Relaxed crystal structures

Au2Ga2TeS3 (C2), relaxed in r2SCAN:
{"group": "C2", "cell": {"a": 11.86, "b": 5.92, "c": 5.971, "beta": 116.63}, "sites": [["Au", "4c", 0.1213, 0, 0.9093], ["Ga", "4c", 0.1331, 0.371, 0.3905], ["Te", "2a", 0, 0.6184, 0], ["S", "2b", 0, 0.1538, 0.5], ["S", "4c", 0.2341, 0.6407, 0.6924]]}

AgGaS2 (I-42d), relaxed in PBEsol:
{"group": "I-42d", "cell": {"a": 5.652, "c": 10.497}, "sites": [["Ag", "4a", 0, 0, 0], ["Ga", "4b", 0, 0, 0.5], ["S", "8d", 0.2817, 0.25, 0.125]]}
